Relaxed structures from a DFT study of CCO adsorbed on Mo(111)

They can include metastable forms and reference structures, such as a clean host or a free molecule. Learned potentials proposed many of the starting structures, and made any amorphous part.

A slab (C2Mo84O), relaxed in rev-vdW-DF2 with the first 42 atoms held:
87
Lattice="11.7814 0 0 -5.8907 10.203 0 0 0 25" pbc="T T F"
Mo 9.257 0.486 6
Mo 1.683 1.943 6
Mo 5.891 3.401 6
Mo -1.683 4.859 6
Mo 2.525 6.316 6
Mo 6.732 7.774 6
Mo -0.841 9.231 6
Mo 6.732 0.972 6.909
Mo -0.841 2.429 6.909
Mo 3.366 3.887 6.909
Mo 7.574 5.344 6.909
Mo 0 6.802 6.909
Mo 4.208 8.26 6.909
Mo -3.366 9.717 6.909
Mo 0 0 7.818
Mo 4.208 1.458 7.818
Mo 8.415 2.915 7.818
Mo 0.842 4.373 7.818
Mo 5.049 5.83 7.818
Mo -2.525 7.288 7.818
Mo 1.683 8.745 7.818
Mo 9.257 0.486 8.727
Mo 1.683 1.943 8.727
Mo 5.891 3.401 8.727
Mo -1.683 4.859 8.727
Mo 2.525 6.316 8.727
Mo 6.732 7.774 8.727
Mo -0.841 9.231 8.727
Mo 6.732 0.972 9.636
Mo -0.841 2.429 9.636
Mo 3.366 3.887 9.636
Mo 7.574 5.344 9.636
Mo 0 6.802 9.636
Mo 4.208 8.26 9.636
Mo -3.366 9.717 9.636
Mo 0 0 10.545
Mo 4.208 1.458 10.545
Mo 8.415 2.915 10.545
Mo 0.842 4.373 10.545
Mo 5.049 5.83 10.545
Mo -2.525 7.288 10.545
Mo 1.683 8.745 10.545
Mo 9.252 0.481 11.463
Mo 1.694 1.937 11.469
Mo 5.892 3.398 11.468
Mo -1.68 4.858 11.461
Mo 2.522 6.322 11.47
Mo 6.724 7.774 11.466
Mo -0.845 9.233 11.459
Mo 6.73 0.969 12.398
Mo -0.841 2.421 12.392
Mo 3.364 3.882 12.4
Mo 7.569 5.336 12.396
Mo 0.001 6.797 12.392
Mo 4.212 8.25 12.41
Mo -3.368 9.708 12.401
Mo 4.22 1.45 13.303
Mo 8.42 2.922 13.288
Mo 0.843 4.367 13.284
Mo 5.045 5.825 13.302
Mo -2.545 7.28 13.262
Mo 1.665 8.755 13.307
Mo 5.885 10.195 13.291
Mo 9.268 0.455 14.261
Mo 1.691 1.946 14.273
Mo 5.864 3.406 14.271
Mo -1.709 4.867 14.265
Mo 2.541 6.325 14.279
Mo 6.748 7.749 14.278
Mo -0.864 9.171 14.25
Mo -0.841 2.415 15.004
Mo 3.348 3.887 15.037
Mo 7.576 5.331 15.03
Mo 0.003 6.724 15.007
Mo 4.209 8.238 15.041
Mo -3.442 9.734 15.049
Mo 6.799 1.072 15.056
Mo 0.839 4.353 15.748
Mo 11.76 0.018 15.76
Mo 4.2 1.377 15.8
Mo 8.452 2.945 15.769
Mo 5.045 5.819 15.755
Mo -2.476 7.282 15.825
Mo 1.577 8.766 15.775
C -0.267 9.934 16.223
C -1.607 9.449 16.488
O -1.909 8.46 17.358

A slab (C2Mo84O), relaxed in rev-vdW-DF2 with the first 42 atoms held:
87
Lattice="11.7814 0 0 -5.8907 10.203 0 0 0 25" pbc="T T F"
Mo 9.257 0.486 6
Mo 1.683 1.943 6
Mo 5.891 3.401 6
Mo -1.683 4.859 6
Mo 2.525 6.316 6
Mo 6.732 7.774 6
Mo -0.841 9.231 6
Mo 6.732 0.972 6.909
Mo -0.841 2.429 6.909
Mo 3.366 3.887 6.909
Mo 7.574 5.344 6.909
Mo 0 6.802 6.909
Mo 4.208 8.26 6.909
Mo -3.366 9.717 6.909
Mo 0 0 7.818
Mo 4.208 1.458 7.818
Mo 8.415 2.915 7.818
Mo 0.842 4.373 7.818
Mo 5.049 5.83 7.818
Mo -2.525 7.288 7.818
Mo 1.683 8.745 7.818
Mo 9.257 0.486 8.727
Mo 1.683 1.943 8.727
Mo 5.891 3.401 8.727
Mo -1.683 4.859 8.727
Mo 2.525 6.316 8.727
Mo 6.732 7.774 8.727
Mo -0.841 9.231 8.727
Mo 6.732 0.972 9.636
Mo -0.841 2.429 9.636
Mo 3.366 3.887 9.636
Mo 7.574 5.344 9.636
Mo 0 6.802 9.636
Mo 4.208 8.26 9.636
Mo -3.366 9.717 9.636
Mo 0 0 10.545
Mo 4.208 1.458 10.545
Mo 8.415 2.915 10.545
Mo 0.842 4.373 10.545
Mo 5.049 5.83 10.545
Mo -2.525 7.288 10.545
Mo 1.683 8.745 10.545
Mo 9.261 0.488 11.46
Mo 1.679 1.95 11.474
Mo 5.884 3.4 11.464
Mo -1.683 4.856 11.457
Mo 2.517 6.317 11.463
Mo 6.74 7.771 11.465
Mo -0.84 9.227 11.468
Mo 6.723 0.965 12.4
Mo -0.84 2.428 12.404
Mo 3.362 3.884 12.402
Mo 7.569 5.337 12.39
Mo 0 6.796 12.398
Mo 4.206 8.259 12.393
Mo -3.371 9.716 12.403
Mo 4.201 1.452 13.301
Mo 8.406 2.896 13.266
Mo 0.829 4.382 13.303
Mo 5.037 5.831 13.283
Mo -2.511 7.271 13.303
Mo 1.684 8.76 13.29
Mo 5.888 10.199 13.288
Mo -1.744 4.827 14.249
Mo 9.227 0.513 14.265
Mo 1.689 1.945 14.288
Mo 5.888 3.376 14.273
Mo 2.536 6.308 14.262
Mo 6.735 7.787 14.273
Mo -0.883 9.228 14.27
Mo 6.705 0.972 15.032
Mo 3.36 3.878 15.035
Mo 7.491 5.335 15.005
Mo 4.204 8.265 15.008
Mo -3.388 9.71 15.036
Mo -0.808 2.361 15.051
Mo 0.089 6.882 15.057
Mo 5.025 5.849 15.748
Mo 4.189 1.455 15.754
Mo 8.398 2.968 15.822
Mo 0.767 4.368 15.8
Mo -2.504 7.181 15.774
Mo 1.718 8.779 15.767
Mo 5.897 10.181 15.761
C -1.08 5.529 16.219
C -1.358 4.13 16.485
O 9.491 3.685 17.355

A slab (C2Mo84O), relaxed in rev-vdW-DF2 with the first 42 atoms held:
87
Lattice="11.7814 0 0 -5.8907 10.203 0 0 0 25" pbc="T T F"
Mo 9.257 0.486 6
Mo 1.683 1.943 6
Mo 5.891 3.401 6
Mo -1.683 4.859 6
Mo 2.525 6.316 6
Mo 6.732 7.774 6
Mo -0.841 9.231 6
Mo 6.732 0.972 6.909
Mo -0.841 2.429 6.909
Mo 3.366 3.887 6.909
Mo 7.574 5.344 6.909
Mo 0 6.802 6.909
Mo 4.208 8.26 6.909
Mo -3.366 9.717 6.909
Mo 0 0 7.818
Mo 4.208 1.458 7.818
Mo 8.415 2.915 7.818
Mo 0.842 4.373 7.818
Mo 5.049 5.83 7.818
Mo -2.525 7.288 7.818
Mo 1.683 8.745 7.818
Mo 9.257 0.486 8.727
Mo 1.683 1.943 8.727
Mo 5.891 3.401 8.727
Mo -1.683 4.859 8.727
Mo 2.525 6.316 8.727
Mo 6.732 7.774 8.727
Mo -0.841 9.231 8.727
Mo 6.732 0.972 9.636
Mo -0.841 2.429 9.636
Mo 3.366 3.887 9.636
Mo 7.574 5.344 9.636
Mo 0 6.802 9.636
Mo 4.208 8.26 9.636
Mo -3.366 9.717 9.636
Mo 0 0 10.545
Mo 4.208 1.458 10.545
Mo 8.415 2.915 10.545
Mo 0.842 4.373 10.545
Mo 5.049 5.83 10.545
Mo -2.525 7.288 10.545
Mo 1.683 8.745 10.545
Mo -1.686 4.855 11.446
Mo 9.255 0.491 11.466
Mo 1.682 1.947 11.474
Mo 5.889 3.4 11.466
Mo 2.518 6.316 11.461
Mo 6.738 7.774 11.466
Mo -0.841 9.229 11.469
Mo 6.724 0.963 12.411
Mo -0.845 2.412 12.383
Mo 3.363 3.885 12.399
Mo 7.577 5.335 12.385
Mo 0 6.787 12.4
Mo 4.205 8.265 12.387
Mo -3.367 9.719 12.394
Mo 11.77 0.002 13.295
Mo 4.206 1.466 13.3
Mo 8.415 2.908 13.293
Mo 0.826 4.368 13.305
Mo 5.039 5.831 13.283
Mo -2.511 7.277 13.296
Mo 1.681 8.75 13.292
Mo -1.706 4.821 14.216
Mo 2.542 6.323 14.249
Mo 9.23 0.528 14.287
Mo 1.684 1.936 14.273
Mo 5.887 3.386 14.277
Mo 6.734 7.784 14.271
Mo -0.869 9.233 14.282
Mo 6.681 0.942 15.037
Mo 3.339 3.895 15.032
Mo 7.498 5.359 15.012
Mo 4.203 8.265 15.007
Mo -3.379 9.734 15.023
Mo -0.803 2.327 15.097
Mo 0.079 6.848 15.065
Mo 4.199 1.462 15.759
Mo 8.4 3.049 15.798
Mo 0.819 4.415 15.798
Mo 5.016 5.849 15.754
Mo -2.526 7.213 15.775
Mo 1.718 8.763 15.769
Mo 5.905 10.118 15.774
C -1.269 5.531 16.215
C -1.687 4.172 16.526
O -0.621 3.336 16.97
